Relaxed structures from a DFT study of these cases:
- an O vacancy with added F near the interface of amorphous Al2O3 on amorphous In3GaZn2O8
- an O vacancy near the interface of amorphous Al2O3 on amorphous In3GaZn2O8

They can include metastable forms and reference structures, such as a clean host or a free molecule. Learned potentials proposed many of the starting structures, and made any amorphous part.

A periodic cell (Al52Ga10In30O157Zn20, charge +1, net moment 1 μB), relaxed in r2SCAN:
269
Lattice="11 0 0 0 11 0 0 0 26.1985" pbc="T T T"
O 7.565 9.426 0.208
O 0.381 10.018 0.178
In 8.248 3.477 0.405
In 2.597 3.688 0.61
O 5.536 7.104 0.56
Zn 3.671 0.288 0.744
Zn 6.979 0.206 0.76
O 9.249 5.149 0.963
Ga 5.75 5.219 1.016
O 6.014 3.135 1.107
In 3.48 7.401 1.099
In 9.416 9.063 1.08
O 1.336 7.681 1.153
O 3.88 5.16 1.396
In 0.128 5.96 1.42
Zn 0.088 2.371 1.608
O 9.22 2.198 1.685
O 3.304 9.628 1.708
O 3.321 1.988 1.87
Zn 1.368 9.683 1.947
O 1.065 3.942 2.248
O 5.888 0.082 2.367
O 9.47 7.443 2.394
O 0.898 0.75 2.559
O 8.887 10.488 2.555
O 6.556 5.592 2.71
Zn 8.489 5.683 2.689
In 5.363 2.081 2.768
O 3.979 7.215 3.152
Zn 4.155 5.143 3.408
Ga 10.353 0.058 3.514
Ga 2.382 1.508 3.453
Zn 8.909 2.689 3.518
In 4.316 9.426 3.54
O 0.596 6.468 3.606
O 0.263 9.397 3.608
O 7.191 1.935 3.916
O 9.468 4.472 3.994
Ga 10.22 7.694 4.105
In 7.3 10.681 4.13
O 3.634 0.366 4.238
O 4.74 3.478 4.186
O 6.185 8.909 4.194
In 0.676 4.394 4.311
Zn 2.341 7.083 4.268
In 6.442 6.858 4.537
O 10.066 1.472 4.608
O 2.683 5.252 4.812
O 1.813 2.542 4.874
O 8.563 7.1 4.998
O 2.962 8.699 5.175
Zn 1.194 9.463 5.355
In 6.358 2.856 5.613
O 8.877 10.148 5.566
O 6.878 4.967 5.668
O 10.867 8.071 5.887
Zn 4.379 0.493 6.016
O 6.425 0.506 6.006
In 8.985 4.981 6.047
In 3.186 3.856 6.18
O 5.184 6.892 6.232
O 0.128 4.818 6.306
In 9.166 1.021 6.489
Zn 1.205 1.567 6.506
O 4.565 2.354 6.628
O 8.163 2.953 6.777
In 8.895 8.393 6.822
O 1.188 10.637 6.834
Zn 0.411 6.546 7.058
In 3.893 8.213 7.058
Zn 5.901 5.46 7.305
O 10.641 1.961 7.506
O 4.362 10.266 7.561
O 2.157 2.826 7.743
O 9.377 6.423 7.656
O 1.786 7.757 7.855
O 7.188 8.771 7.964
In 6.48 10.796 8.031
O 4.218 4.693 8.088
Ga 0.887 9.457 8.187
O 8.4 0.582 8.463
In 4.05 2.553 8.711
O 10.157 9.155 8.83
In 7.847 2.798 8.877
O 5.997 1.735 8.999
O 6.855 4.89 8.973
In 0.41 3.019 9.053
O 4.389 7.949 9.163
Zn 8.689 5.642 9.277
In 3.905 10.071 9.701
O 9.524 3.912 9.774
Zn 2.299 7.547 9.794
In 6.569 8.082 9.816
O 1.795 9.686 9.787
O 3.328 1.065 9.981
In 4.862 5.296 10.033
In 9.307 0.142 10.289
O 6.004 10.091 10.25
O 10.927 1.389 10.42
O 1.781 3.745 10.444
Ga 10.141 8.095 10.394
O 8.512 7.184 10.514
Zn 1.576 0.482 10.646
O 0.563 6.993 10.66
O 4.634 3.341 10.783
O 8.029 1.813 10.943
Zn 6.04 1.901 11.005
O 3.22 6.335 11.046
O 6.003 6.592 11.289
Ga 3.011 2.86 11.6
O 9.839 9.504 11.644
In 1.443 5.374 11.746
In 9.323 3.155 11.892
O 3.558 9.453 11.914
Zn 5.377 10.371 12.193
O 2.224 1.348 12.336
Zn 7.813 6.404 12.271
In 4.432 7.489 12.387
O 10.752 4.511 12.639
O 5.479 1.161 12.684
O 7.858 4.521 12.761
O 2.823 4.174 12.917
O 6.024 8.784 12.964
O 10.101 1.568 13.219
Ga 9.801 8.888 13.415
Ga 0.911 1.496 13.551
In 2.319 9.396 13.609
O 8.486 7.59 13.698
O 0.474 8.288 13.944
O 3.259 7.52 14.043
Ga 6.112 1.617 14.318
Al 0.015 4.346 14.345
Al 7.308 4.056 14.363
O 5.591 3.432 14.511
Zn 3.805 4.121 14.494
O 1.194 10.947 14.515
O 7.816 2.353 14.557
In 7.001 8.886 14.693
O 0.917 2.895 14.751
O 9.195 9.992 14.825
O 1.03 5.657 14.87
In 9.366 1.143 15.175
O 6.26 0.07 15.32
O 9.56 4.509 15.351
Al 0.552 7.292 15.406
O 7.19 5.521 15.453
O 2.981 9.412 15.699
O 3.931 5.791 15.883
Al 3.581 7.692 15.859
O 5.518 7.715 15.923
Al 8.861 6.029 16.036
O 9.902 7.5 16.132
Al 1.759 10.565 16.21
O 2.869 3.614 16.261
Al 2.076 5.308 16.391
Al 5.666 5.909 16.372
Al 1.236 2.635 16.524
O 1.858 7.116 16.62
Al 9.447 9.37 16.577
O 10.458 2.094 16.735
O 7.647 8.963 16.745
O 2.171 1.165 16.77
O 0.205 9.852 16.907
O 8.483 0.232 17.04
Al 6.663 10.844 17.026
O 0.625 4.333 17.136
Al 9.819 3.739 17.218
O 5.593 4.369 17.398
O 8.089 3.035 17.553
Al 6.218 8.218 17.598
O 5.355 9.846 17.64
Al 3.955 3.851 17.652
O 8.921 5.303 17.666
O 6.657 6.47 17.898
O 3.927 7.747 17.928
Al 7.26 4.543 18.052
O 2.477 10.31 18.233
Al 8.184 1.478 18.292
O 2.71 5.127 18.308
O 6.501 0.968 18.518
O 4.133 2.342 18.475
Al 3.924 9.399 18.496
Al 2.667 1.198 18.574
Al 0.754 9.659 18.639
O 1.417 2.487 18.755
Al 2.608 6.905 18.799
Al 1.072 4.315 19.037
O 10.218 3.517 19.122
O 10.033 9.102 19.145
O 1.315 8.069 19.165
O 6.733 8.459 19.303
O 0.143 5.8 19.407
O 9.229 1.069 19.606
Al 10.871 1.869 19.576
O 0.518 0.119 19.656
Al 7.219 6.766 19.696
Al 5.204 1.596 19.757
O 7.486 4.765 19.814
Al 9.459 5.064 19.847
Al 10.643 7.475 19.874
O 8.938 6.812 20.018
O 3.5 0.806 20.178
O 4.454 9.263 20.237
Al 9.513 10.403 20.252
O 3.354 6.715 20.437
Al 6.334 9.718 20.472
O 1.845 4.236 20.806
O 5.887 6.358 20.836
O 5.975 2.823 20.877
O 7.992 10.033 21.011
O 5.772 0.364 21.053
O 0.451 1.899 21.283
Al 6.129 4.612 21.286
Al 4.728 7.669 21.305
Al 3.726 10.496 21.383
Al 0.844 0.172 21.543
O 9.843 4.65 21.549
O 2.042 9.865 21.532
Al 2.9 5.454 21.564
O 0.096 7.477 21.598
O 10.322 10.374 21.818
O 6.131 8.718 22.014
Al 1.384 3.09 22.074
O 4.337 4.538 22.123
Al 6.574 1.637 22.217
Al 1.656 8.14 22.369
Al 0.059 5.764 22.466
O 3.541 8.191 22.575
O 8.217 2.275 22.652
O 1.824 6.258 22.707
Al 7.578 9.51 22.656
O 7.183 4.83 22.78
O 2.781 2.378 22.938
Al 8.844 4.107 22.931
O 4.047 10.938 23.133
O 0.623 4.032 23.297
O 6.983 0.035 23.434
O 1.033 0.417 23.427
Al 4.162 3.366 23.448
O 8.941 8.829 23.529
Al 10.387 9.92 23.495
O 5.61 2.358 23.584
O 9.759 5.84 23.714
Al 2.692 0.826 23.824
O 0.734 8.776 23.857
O 4.979 6.379 23.985
Al 8.643 1.567 24.248
Al 6.523 5.708 24.197
Al 4.107 7.834 24.197
Al 5.418 10.751 24.279
Al 9.203 7.298 24.455
O 9.845 0.297 24.576
O 9.374 3.328 24.573
O 7.506 7.049 24.843
O 5.345 9.052 24.776
Al 0.105 3.799 24.947
O 4.018 3.336 25.23
Al 0.586 0.552 25.338
O 2.79 7.961 25.332
O 2.414 0.528 25.496
Al 5.708 2.55 25.521
O 6.568 4.535 25.518
O 7.482 1.752 25.59
Al 1.01 8.351 25.625
O 5.204 0.725 25.745
O 0.52 2.28 25.835
O 10.254 7.714 25.792
Al 6.514 8.177 25.808
O 1.038 4.914 25.94

A periodic cell (Al52Ga10In30O157Zn20), relaxed in r2SCAN:
269
Lattice="11 0 0 0 11 0 0 0 26.1985" pbc="T T T"
O 7.556 9.435 0.239
O 0.364 10.037 0.209
In 8.282 3.489 0.365
In 2.574 3.707 0.617
O 5.57 7.125 0.635
Zn 6.955 0.202 0.801
Zn 3.644 0.299 0.763
Ga 5.747 5.226 1.039
O 9.239 5.159 1.009
O 5.99 3.156 1.141
In 3.494 7.417 1.109
In 9.414 9.086 1.074
O 1.338 7.697 1.172
O 3.867 5.179 1.41
In 0.107 5.995 1.416
Zn 0.069 2.406 1.613
O 9.202 2.222 1.708
O 3.285 9.644 1.74
O 3.3 2.006 1.899
Zn 1.349 9.695 1.957
O 1.051 3.964 2.272
O 5.856 0.085 2.418
O 9.437 7.472 2.406
O 0.867 0.775 2.567
O 8.849 10.504 2.565
Zn 8.455 5.709 2.702
In 5.339 2.095 2.78
O 6.526 5.589 2.759
O 3.956 7.224 3.177
Zn 4.112 5.142 3.41
Ga 10.322 0.089 3.496
Ga 2.347 1.53 3.463
Zn 8.867 2.71 3.524
O 0.556 6.491 3.627
O 0.227 9.423 3.614
In 4.283 9.44 3.57
O 7.16 1.947 3.942
O 9.427 4.487 4.019
Ga 10.173 7.715 4.117
O 4.696 3.481 4.2
O 6.144 8.915 4.23
In 7.26 10.686 4.15
O 3.559 0.362 4.269
In 0.631 4.413 4.32
Zn 2.309 7.093 4.273
O 10.025 1.481 4.617
In 6.385 6.864 4.556
O 2.646 5.263 4.821
O 1.762 2.557 4.881
O 8.512 7.113 5.008
O 2.928 8.699 5.2
Zn 1.159 9.469 5.348
In 6.304 2.865 5.623
O 8.817 10.153 5.586
O 6.818 4.979 5.691
O 10.815 8.091 5.896
Zn 4.304 0.507 6.041
O 6.343 0.501 6.008
In 8.928 4.992 6.056
In 3.127 3.87 6.194
O 0.08 4.82 6.321
O 5.133 6.918 6.263
In 9.114 1.036 6.484
Zn 1.16 1.562 6.506
O 4.514 2.373 6.637
O 8.112 2.953 6.774
In 8.833 8.405 6.846
O 1.193 10.633 6.83
Zn 0.353 6.556 7.059
In 3.847 8.242 7.099
Zn 5.823 5.468 7.322
O 10.608 1.892 7.542
O 9.318 6.426 7.648
O 4.271 10.299 7.601
O 2.095 2.829 7.721
O 1.74 7.751 7.859
O 7.114 8.768 7.988
In 6.381 10.789 8.043
O 4.135 4.711 8.09
Ga 0.859 9.456 8.172
O 8.305 0.572 8.413
In 3.968 2.545 8.716
O 10.11 9.152 8.763
In 7.717 2.787 8.874
O 6.775 4.85 8.948
O 5.898 1.712 9.018
In 0.335 3.046 9.052
O 4.309 8.005 9.196
Zn 8.602 5.617 9.255
O 9.408 3.874 9.688
Zn 2.226 7.52 9.81
O 1.718 9.674 9.799
In 3.842 10.11 9.8
In 6.486 8.124 9.867
O 3.163 1.09 9.976
In 4.755 5.241 10.061
In 9.209 0.123 10.204
Ga 10.095 8.094 10.343
O 5.965 10.145 10.251
O 10.775 1.421 10.429
O 1.731 3.799 10.373
O 8.452 7.214 10.416
Zn 1.401 0.445 10.641
O 0.474 6.954 10.629
O 4.545 3.286 10.759
O 7.908 1.737 10.907
Zn 5.936 1.871 11.11
O 3.147 6.33 11.056
O 5.963 6.531 11.193
Ga 2.865 2.784 11.53
O 9.813 9.566 11.518
In 9.26 2.997 11.83
In 1.353 5.384 11.866
O 3.601 9.487 11.918
Zn 7.842 6.389 12.162
O 2.025 1.3 12.29
Zn 5.436 10.402 12.348
In 4.419 7.45 12.353
O 10.774 4.128 12.499
O 7.923 4.521 12.611
O 5.368 1.201 12.824
O 2.773 4.096 12.811
O 6.081 8.684 12.753
O 9.969 1.51 13.329
Ga 9.854 9.03 13.322
O 8.586 7.672 13.45
Ga 0.802 1.449 13.613
In 2.406 9.469 13.628
O 0.535 8.415 13.763
O 3.289 7.548 14.014
O 0.875 5.743 14.103
Al 0.017 4.246 14.226
Al 7.244 4.217 14.197
O 5.532 4.676 14.287
Zn 3.646 4.316 14.398
In 7.03 8.603 14.544
O 7.455 2.489 14.583
O 1.268 10.952 14.555
Ga 5.739 1.517 14.677
O 1.011 2.89 14.72
O 9.332 10.011 14.818
Al 0.646 7.174 15.035
O 6.483 10.71 14.996
In 9.093 1.26 15.218
O 9.696 4.395 15.371
O 7.462 5.665 15.358
O 3.018 9.39 15.722
O 5.601 7.564 15.835
Al 5.668 5.653 15.856
O 3.878 5.819 15.932
O 10.039 7.39 15.915
Al 3.541 7.631 15.866
Al 9.05 5.911 16.046
Al 1.789 10.544 16.247
O 3.023 3.543 16.251
O 1.799 6.964 16.324
Al 9.646 9.131 16.363
Al 1.278 2.645 16.49
O 10.477 2.068 16.696
Al 4.617 2.854 16.74
Al 2.35 5.236 16.725
O 7.806 8.84 16.67
Al 6.833 10.475 16.692
O 2.166 1.159 16.791
O 0.248 9.786 16.935
O 8.267 0.397 16.991
O 5.771 4.191 17.025
O 0.734 4.319 17.079
Al 9.85 3.65 17.288
O 5.464 9.735 17.448
Al 6.293 8.032 17.536
O 8.977 5.236 17.675
O 8.063 2.974 17.756
O 3.877 7.765 17.878
Al 7.24 4.57 18.031
O 6.676 6.36 18.007
O 2.55 10.312 18.232
O 4.367 2.006 18.267
Al 8.031 1.382 18.435
Al 4.031 9.427 18.383
O 2.577 5.309 18.476
Al 2.706 1.2 18.582
Al 0.8 9.64 18.668
O 1.506 2.525 18.794
Al 2.701 6.972 18.956
O 6.556 0.584 19.05
O 10.29 3.509 19.135
Al 1.127 4.368 19.078
O 1.344 8.051 19.186
O 10.101 9.089 19.228
O 6.76 8.488 19.258
O 9.323 1.03 19.543
O 0.087 5.786 19.464
O 0.627 0.131 19.65
Al 10.945 1.868 19.553
Al 7.233 6.797 19.723
O 7.49 4.744 19.848
Al 5.178 1.562 19.853
Al 9.45 5.047 19.873
Al 10.657 7.46 19.918
O 8.939 6.815 20.079
O 4.514 9.388 20.152
O 3.461 0.935 20.263
Al 6.409 9.961 20.269
Al 9.557 10.41 20.26
O 3.44 6.805 20.546
O 5.949 2.843 20.908
O 1.866 4.303 20.887
O 5.942 6.41 20.912
O 8.012 10.166 21.019
O 5.633 0.392 21.308
O 0.489 1.906 21.291
Al 6.166 4.647 21.283
Al 4.825 7.791 21.3
Al 3.826 10.578 21.423
Al 0.913 0.184 21.521
O 9.847 4.632 21.587
Al 2.959 5.502 21.625
O 0.156 7.475 21.631
O 2.125 9.898 21.577
O 10.388 10.381 21.808
O 6.158 8.824 21.973
Al 1.41 3.103 22.089
O 4.375 4.568 22.187
Al 6.523 1.701 22.257
Al 1.718 8.163 22.392
Al 0.106 5.76 22.484
O 3.614 8.234 22.605
Al 7.587 9.564 22.619
O 8.188 2.264 22.668
O 7.195 4.824 22.815
O 1.879 6.292 22.778
Al 8.839 4.065 22.937
O 2.79 2.387 22.989
O 4.03 10.933 23.25
O 0.651 4.039 23.322
O 1.018 0.426 23.468
Al 4.16 3.391 23.492
O 8.957 8.856 23.497
Al 10.422 9.943 23.482
O 7.061 0.063 23.552
O 5.609 2.383 23.658
O 9.825 5.862 23.752
Al 2.675 0.833 23.873
O 0.757 8.795 23.879
O 4.99 6.383 24.119
Al 8.523 1.441 24.235
Al 6.544 5.712 24.222
Al 4.127 7.854 24.222
Al 5.437 10.756 24.325
Al 9.229 7.33 24.43
O 9.826 0.284 24.596
O 9.351 3.333 24.583
O 5.367 9.057 24.817
Al 0.075 3.827 24.945
O 7.539 7.057 24.858
O 4.013 3.354 25.279
Al 0.55 0.582 25.351
O 2.806 7.997 25.364
O 2.376 0.577 25.553
O 7.465 1.753 25.644
Al 5.695 2.557 25.572
O 6.588 4.554 25.565
Al 1.016 8.372 25.635
O 5.202 0.726 25.805
O 10.255 7.735 25.805
Al 6.532 8.167 25.824
O 0.486 2.311 25.858
O 1.015 4.929 25.963

A periodic cell (Al52Ga10In30O157Zn20, charge +1, net moment 1 μB), relaxed in r2SCAN:
269
Lattice="11 0 0 0 11 0 0 0 26.1985" pbc="T T T"
O 7.544 9.467 0.236
O 0.338 10.06 0.195
In 8.21 3.527 0.388
O 5.414 7.117 0.353
In 2.546 3.708 0.611
Zn 3.638 0.313 0.737
Zn 6.956 0.254 0.763
O 9.18 5.209 0.937
Ga 5.691 5.271 0.963
O 6.015 3.222 1.08
In 3.416 7.431 1.114
In 9.401 9.106 1.089
O 1.286 7.725 1.157
O 3.831 5.194 1.379
In 0.072 6.002 1.422
Zn 0.046 2.382 1.621
O 9.176 2.238 1.663
O 3.273 9.654 1.707
O 3.294 2.016 1.863
Zn 1.339 9.732 1.956
O 1.021 3.956 2.248
O 5.85 0.131 2.355
O 9.443 7.474 2.388
O 0.864 0.772 2.562
O 6.498 5.703 2.639
O 8.858 10.533 2.551
In 5.35 2.132 2.729
Zn 8.432 5.728 2.676
O 3.946 7.241 3.144
Zn 4.125 5.17 3.39
Ga 10.316 0.076 3.535
Ga 2.35 1.539 3.45
Zn 8.877 2.725 3.5
O 0.564 6.488 3.601
O 0.231 9.42 3.611
In 4.267 9.449 3.555
O 7.166 1.966 3.898
O 9.422 4.515 3.968
O 4.723 3.509 4.145
Ga 10.191 7.716 4.102
O 6.155 8.93 4.141
In 7.256 10.711 4.11
O 3.553 0.362 4.246
In 0.638 4.409 4.303
Zn 2.307 7.098 4.277
In 6.398 6.893 4.531
O 10.056 1.527 4.591
O 2.653 5.267 4.792
O 1.781 2.566 4.875
O 8.526 7.131 4.983
O 2.934 8.7 5.191
Zn 1.171 9.478 5.351
O 8.861 10.183 5.523
In 6.315 2.877 5.587
O 6.832 4.993 5.639
O 10.838 8.087 5.886
Zn 4.306 0.514 6.016
O 6.339 0.497 5.958
In 8.941 5.011 6.024
In 3.134 3.902 6.192
O 5.153 6.935 6.234
O 0.088 4.824 6.296
In 9.161 1.056 6.456
Zn 1.183 1.573 6.508
O 4.519 2.387 6.59
O 8.14 2.968 6.726
In 8.862 8.42 6.801
O 1.184 10.638 6.837
Zn 0.363 6.553 7.062
In 3.849 8.228 7.092
Zn 5.86 5.486 7.29
O 10.634 1.9 7.565
O 9.339 6.444 7.633
O 4.285 10.3 7.59
O 2.128 2.833 7.729
O 1.744 7.751 7.882
O 7.148 8.769 7.936
In 6.418 10.784 7.983
O 4.171 4.725 8.061
Ga 0.872 9.459 8.187
O 8.342 0.57 8.372
In 4.023 2.562 8.678
In 7.796 2.793 8.821
O 10.132 9.171 8.83
O 5.954 1.711 8.936
O 6.817 4.878 8.932
In 0.397 3.053 9.062
Zn 8.649 5.632 9.247
O 4.341 7.966 9.187
O 9.469 3.89 9.693
In 3.854 10.105 9.747
Zn 2.245 7.483 9.825
In 6.539 8.082 9.8
O 1.747 9.705 9.803
O 3.225 1.136 10.036
In 4.811 5.282 10.035
In 9.279 0.071 10.145
O 5.987 10.106 10.206
O 1.807 3.775 10.402
Ga 10.145 8.058 10.386
O 10.808 1.424 10.474
O 8.493 7.184 10.467
Zn 1.441 0.445 10.684
O 4.643 3.309 10.693
O 0.528 6.919 10.688
O 7.989 1.732 10.871
Zn 6.032 1.91 10.96
O 3.204 6.319 11.088
O 6.009 6.562 11.256
Ga 2.976 2.715 11.469
O 9.812 9.521 11.57
In 9.36 2.984 11.77
In 1.489 5.317 11.919
O 3.62 9.494 11.895
Zn 7.834 6.385 12.229
Zn 5.465 10.375 12.164
O 2.084 1.28 12.354
In 4.463 7.495 12.365
O 10.909 4.021 12.534
O 5.488 1.184 12.656
O 3.023 4.002 12.82
O 8.033 4.509 12.751
O 6.083 8.773 12.91
Ga 9.841 8.919 13.339
O 9.995 1.525 13.421
Ga 0.82 1.421 13.638
O 8.529 7.617 13.615
In 2.429 9.487 13.623
O 0.56 8.391 13.745
O 3.317 7.575 14.015
O 0.971 5.668 14.134
Ga 6.019 1.512 14.348
Al 0.068 4.205 14.261
Zn 3.231 3.354 14.509
Al 7.985 4.19 14.465
O 1.257 10.926 14.597
O 7.57 2.474 14.686
In 7.051 8.848 14.667
O 1.118 2.863 14.8
O 9.246 9.935 14.845
Al 0.725 7.14 14.998
O 9.593 4.312 15.243
O 6.419 10.916 15.247
In 9.202 1.139 15.305
O 4.71 2.291 15.334
O 7.278 5.574 15.414
O 3.113 9.443 15.717
Al 3.619 7.667 15.838
O 10.195 7.385 15.898
O 5.628 7.712 15.92
O 4.005 5.831 15.971
Al 8.695 6.492 16.233
O 1.895 7.032 16.281
Al 1.844 10.539 16.277
Al 5.694 5.827 16.358
Al 9.736 9.096 16.388
O 2.881 3.634 16.467
Al 1.243 2.679 16.684
Al 2.377 5.351 16.724
O 8.06 8.257 16.685
O 10.456 2.122 16.762
O 2.087 1.153 16.877
Al 4.46 2.983 16.949
Al 6.537 0.08 17.007
O 0.636 4.438 17.045
O 0.292 9.786 16.961
O 8.338 0.19 17.057
Al 9.856 3.83 17.173
O 5.734 4.167 17.207
O 8.175 3.039 17.545
O 8.908 5.368 17.58
Al 6.391 8.15 17.558
O 5.557 9.788 17.569
O 6.573 6.353 17.943
O 3.922 7.761 17.939
Al 7.295 4.509 18.026
O 2.585 10.264 18.223
Al 8.214 1.49 18.299
O 4.147 2.028 18.373
Al 4.067 9.413 18.42
O 6.485 1.109 18.499
O 2.546 5.393 18.498
Al 2.534 1.135 18.715
O 1.437 2.637 18.747
Al 0.857 9.651 18.697
O 10.197 3.573 19.101
Al 1.097 4.453 19.067
Al 2.788 7.012 19.085
O 1.376 8.05 19.256
O 6.774 8.424 19.282
O 10.159 9.141 19.262
O 0.775 0.286 19.529
Al 10.891 1.954 19.519
O 0.05 5.825 19.471
O 9.304 1.026 19.559
Al 7.207 6.735 19.719
Al 5.133 1.563 19.815
O 7.515 4.725 19.803
Al 9.448 5.072 19.909
Al 10.651 7.487 19.937
O 8.911 6.832 20.056
O 4.489 9.398 20.158
Al 9.431 10.381 20.258
O 3.417 0.864 20.368
Al 6.281 9.663 20.476
O 3.488 6.767 20.7
O 5.913 2.84 20.887
O 1.803 4.315 20.892
O 5.969 6.322 20.915
O 5.875 0.393 21.023
O 7.957 9.984 21.008
O 0.399 1.96 21.256
Al 6.156 4.58 21.28
Al 3.629 10.365 21.413
Al 0.853 0.246 21.456
O 1.92 9.838 21.476
O 9.837 4.654 21.6
Al 2.892 5.453 21.681
O 0.081 7.472 21.663
Al 4.873 7.455 21.788
O 10.314 10.474 21.756
Al 1.324 3.123 22.093
O 6.135 8.742 22.065
Al 6.571 1.652 22.186
O 4.335 4.54 22.223
Al 1.632 8.178 22.398
Al 0.062 5.783 22.518
O 8.192 2.316 22.649
O 3.511 8.448 22.62
Al 7.583 9.552 22.674
O 7.168 4.835 22.794
O 1.843 6.325 22.805
O 2.706 2.39 22.962
Al 8.826 4.136 22.965
O 4.027 10.986 23.119
O 0.612 4.077 23.339
O 0.988 0.423 23.388
Al 4.124 3.302 23.449
Al 10.424 10.02 23.444
O 7.015 0.082 23.455
O 8.975 8.903 23.515
O 5.571 2.294 23.589
O 5.048 6.708 23.561
O 9.732 5.875 23.744
Al 2.641 0.82 23.8
O 0.717 8.834 23.874
Al 6.469 5.813 24.112
Al 8.592 1.578 24.237
Al 4.069 8.043 24.238
Al 5.408 10.893 24.262
Al 9.187 7.364 24.436
O 9.832 0.352 24.573
O 9.347 3.352 24.592
O 7.461 7.141 24.783
O 5.327 9.194 24.81
Al 0.07 3.835 24.975
O 3.98 3.357 25.226
O 2.753 7.993 25.349
Al 0.551 0.588 25.355
O 6.423 4.637 25.432
O 2.377 0.518 25.475
Al 5.672 2.603 25.519
O 7.442 1.808 25.583
Al 0.962 8.397 25.633
O 5.175 0.794 25.774
O 0.523 2.317 25.849
O 10.215 7.752 25.797
Al 6.491 8.259 25.79
O 0.994 4.959 25.962
